Relaxed structures: R-3c AlF3(01-12) on P2/c NiWO4(010)

2 cells of AlF3(01-12) on 1 of NiWO4(010), with [01-1-1] along [001]; the film is strained by −2.1% and −5.0% in the plane and −1.1% along its normal. The learned potential PET-MAD placed the film on the substrate, for up to three pairs of terminations. DFT then relaxed up to 6 Å on each side of the interface, with the rest of the substrate held and the rest of the film rigid, and the same atoms of each slab alone.

The interface (24 Al, 72 F, 16 Ni, 64 O and 16 W atoms), relaxed in r2SCAN+rVV10:
192
Lattice="4.89 0 0 -0.0401 9.1138 0 0 0 57.6" pbc="T T F"
O 4.546 1.177 7.082
O 2.77 3.378 7.079
O 4.526 5.735 7.08
O 2.751 7.935 7.079
Ni 1.202 4.556 7.584
Ni 1.182 9.112 7.584
W 3.656 2.277 8.161
W 3.636 6.834 8.161
O 2.158 1.258 8.684
O 0.262 3.3 8.685
O 2.138 5.814 8.685
O 0.242 7.858 8.686
O 4.588 1.259 9.869
O 2.721 3.3 9.864
O 4.567 5.817 9.869
O 2.701 7.857 9.865
W 1.211 2.278 10.335
W 1.191 6.835 10.335
Ni 3.646 4.554 11.183
Ni 3.626 9.111 11.183
O 1.974 1.113 11.451
O 0.451 3.445 11.451
O 1.954 5.67 11.45
O 0.43 8.002 11.452
O 4.423 1.094 12.867
O 2.892 3.463 12.867
O 4.403 5.651 12.867
O 2.871 8.02 12.867
Ni 1.222 0 13.069
Ni 1.202 4.557 13.069
W 3.657 2.278 13.992
W 3.637 6.835 13.992
O 2.094 1.265 14.393
O 0.332 3.292 14.393
O 2.073 5.822 14.393
O 0.311 7.849 14.393
O 4.538 1.265 15.615
O 2.776 3.292 15.615
O 4.518 5.822 15.615
O 2.756 7.849 15.615
W 1.212 2.278 16.016
W 1.192 6.835 16.016
Ni 3.667 0 16.939
Ni 3.647 4.557 16.939
O 1.978 1.094 17.141
O 0.447 3.463 17.141
O 1.958 5.651 17.141
O 0.427 8.02 17.141
O 4.423 1.094 18.5
O 2.892 3.463 18.5
O 4.403 5.651 18.5
O 2.871 8.02 18.5
Ni 1.222 0 18.703
Ni 1.202 4.557 18.703
W 3.657 2.278 19.625
W 3.637 6.835 19.625
O 2.094 1.265 20.027
O 0.332 3.292 20.027
O 2.073 5.822 20.027
O 0.311 7.849 20.027
O 4.538 1.265 21.248
O 2.776 3.292 21.248
O 4.518 5.822 21.248
O 2.756 7.849 21.248
W 1.212 2.278 21.65
W 1.192 6.835 21.65
Ni 3.667 0 22.572
Ni 3.647 4.557 22.572
O 1.978 1.094 22.775
O 0.447 3.463 22.775
O 1.958 5.651 22.775
O 0.427 8.02 22.775
O 4.416 1.092 24.124
O 2.879 3.453 24.134
O 4.397 5.649 24.125
O 2.86 8.011 24.136
Ni 1.222 0.006 24.35
Ni 1.203 4.564 24.35
W 3.671 2.286 25.249
W 3.651 6.842 25.25
O 0.315 3.281 25.647
O 0.296 7.836 25.648
O 2.115 1.251 25.711
O 2.095 5.809 25.713
O 4.582 1.226 26.859
O 2.752 3.308 26.888
O 4.564 5.783 26.859
O 2.733 7.863 26.889
W 1.231 2.24 27.348
W 1.212 6.797 27.351
Ni 3.652 0.023 28.063
Ni 3.633 4.579 28.062
O 0.326 3.394 28.325
O 0.306 7.953 28.327
O 2.058 1.234 28.596
O 2.044 5.794 28.597
F 4.416 0.825 29.741
F 4.385 5.385 29.742
F 3.568 3.159 30.817
F 3.549 7.716 30.818
F 1.164 3.677 30.854
F 1.141 8.232 30.852
Al 4.586 0.049 31.246
Al 4.565 4.605 31.245
Al 2.143 2.343 31.415
Al 2.123 6.901 31.417
F 3.049 0.882 31.765
F 0.681 1.461 31.777
F 3.027 5.439 31.763
F 0.663 6.014 31.779
F 4.71 4.036 33
F 4.687 8.589 33.001
F 2.291 2.933 33.075
F 2.277 7.493 33.075
F 1.503 0.876 34.312
F 3.946 1.494 34.324
F 1.481 5.432 34.312
F 3.926 6.056 34.316
Al 4.884 0.036 34.729
Al 4.86 4.597 34.728
Al 2.431 2.321 34.772
Al 2.411 6.876 34.771
F 0.905 3.147 35.175
F 3.359 3.772 35.196
F 0.885 7.699 35.178
F 3.339 8.329 35.193
F 0.14 0.598 36.464
F 2.586 1.746 36.463
F 0.12 5.155 36.464
F 2.566 6.303 36.463
F 4.184 3.147 37.752
F 1.732 3.752 37.751
F 4.164 7.704 37.752
F 1.712 8.309 37.751
Al 0.241 0.034 38.174
Al 2.677 2.312 38.173
Al 0.221 4.591 38.174
Al 2.657 6.869 38.173
F 3.619 0.871 38.596
F 1.169 1.479 38.596
F 3.599 5.428 38.596
F 1.149 6.036 38.596
F 2.768 2.876 39.883
F 0.325 4.024 39.883
F 2.748 7.433 39.883
F 0.305 8.581 39.883
F 1.943 0.868 41.171
F 4.381 1.474 41.17
F 1.922 5.425 41.171
F 4.361 6.031 41.17
Al 0.435 0.034 41.593
Al 2.87 2.313 41.594
Al 0.415 4.591 41.593
Al 2.85 6.87 41.594
F 1.357 3.149 42.015
F 3.797 3.757 42.016
F 1.337 7.706 42.015
F 3.778 8.314 42.016
F 0.527 0.598 43.303
F 2.973 1.746 43.303
F 0.507 5.155 43.303
F 2.953 6.303 43.303
F 4.571 3.147 44.591
F 2.119 3.752 44.59
F 4.551 7.704 44.591
F 2.099 8.309 44.59
Al 0.632 0.042 44.982
Al 0.612 4.599 44.982
Al 3.075 2.323 45.068
Al 3.055 6.88 45.068
F 4.018 0.861 45.464
F 1.565 1.475 45.466
F 3.998 5.418 45.464
F 1.545 6.032 45.466
F 0.765 3.958 46.66
F 0.745 8.515 46.66
F 3.226 2.868 46.804
F 3.206 7.425 46.804
F 2.374 0.928 48.06
F 0.02 1.488 48.06
F 2.354 5.485 48.06
F 0 6.045 48.06
Al 0.897 4.553 48.281
Al 0.877 9.11 48.281
Al 3.38 2.321 48.646
Al 3.36 6.878 48.646
F 4.364 3.809 48.943
F 4.344 8.366 48.943
F 1.877 3.285 48.983
F 1.857 7.842 48.983
F 3.522 1.692 50.189
F 3.502 6.249 50.189

The strained slab of R-3c AlF3(01-12) alone (24 Al and 72 F atoms), relaxed in r2SCAN+rVV10:
96
Lattice="4.89 0 0 -0.0401 9.1138 0 0 0 33.6" pbc="T T F"
F 4.282 0.621 6.513
F 4.266 5.177 6.513
F 1.013 3.576 7.71
F 0.994 8.134 7.709
F 3.412 3.056 7.759
F 3.393 7.614 7.76
Al 4.398 4.543 8.047
Al 4.378 9.1 8.047
Al 1.986 2.307 8.407
Al 1.967 6.864 8.407
F 2.89 0.82 8.627
F 0.531 1.379 8.645
F 2.868 5.376 8.628
F 0.51 5.937 8.642
F 4.551 3.995 9.884
F 4.529 8.55 9.883
F 2.118 2.903 10.027
F 2.099 7.46 10.027
F 1.349 0.826 11.222
F 3.784 1.443 11.223
F 1.33 5.384 11.222
F 3.764 5.999 11.224
Al 4.706 4.537 11.613
Al 4.685 9.094 11.612
Al 2.277 2.263 11.706
Al 2.257 6.821 11.706
F 0.752 3.094 12.092
F 3.207 3.717 12.107
F 0.731 7.651 12.091
F 3.187 8.275 12.109
F 4.886 0.526 13.373
F 2.443 1.675 13.373
F 4.866 5.083 13.373
F 2.423 6.231 13.373
F 4.04 3.075 14.661
F 1.589 3.681 14.66
F 4.021 7.632 14.661
F 1.569 8.238 14.66
Al 2.533 2.241 15.082
Al 0.078 4.52 15.083
Al 2.513 6.798 15.082
Al 0.058 9.077 15.083
F 3.476 0.799 15.505
F 1.026 1.407 15.506
F 3.455 5.356 15.505
F 1.006 5.964 15.506
F 2.625 2.805 16.792
F 0.181 3.953 16.792
F 2.605 7.362 16.792
F 0.161 8.51 16.792
F 1.799 0.797 18.08
F 4.238 1.402 18.08
F 1.779 5.354 18.08
F 4.218 5.959 18.08
Al 2.727 2.241 18.503
Al 0.272 4.519 18.502
Al 2.707 6.798 18.503
Al 0.252 9.076 18.502
F 1.214 3.078 18.924
F 3.654 3.686 18.925
F 1.194 7.635 18.924
F 3.634 8.242 18.925
F 0.383 0.526 20.212
F 2.83 1.675 20.212
F 0.363 5.083 20.212
F 2.81 6.231 20.212
F 4.428 3.075 21.5
F 1.976 3.681 21.499
F 4.407 7.632 21.5
F 1.956 8.238 21.499
Al 0.469 4.527 21.891
Al 0.449 9.084 21.891
Al 2.932 2.251 21.977
Al 2.912 6.808 21.977
F 3.874 0.79 22.373
F 1.421 1.403 22.375
F 3.854 5.347 22.373
F 1.401 5.96 22.375
F 0.622 3.886 23.57
F 0.602 8.443 23.57
F 3.083 2.796 23.713
F 3.063 7.353 23.713
F 2.231 0.856 24.969
F 4.767 1.417 24.969
F 2.211 5.413 24.969
F 4.747 5.973 24.969
Al 0.754 4.481 25.19
Al 0.734 9.038 25.19
Al 3.237 2.249 25.555
Al 3.217 6.806 25.555
F 1.733 3.214 25.892
F 4.22 3.738 25.853
F 1.713 7.771 25.892
F 4.2 8.294 25.853
F 3.378 1.621 27.098
F 3.358 6.178 27.098
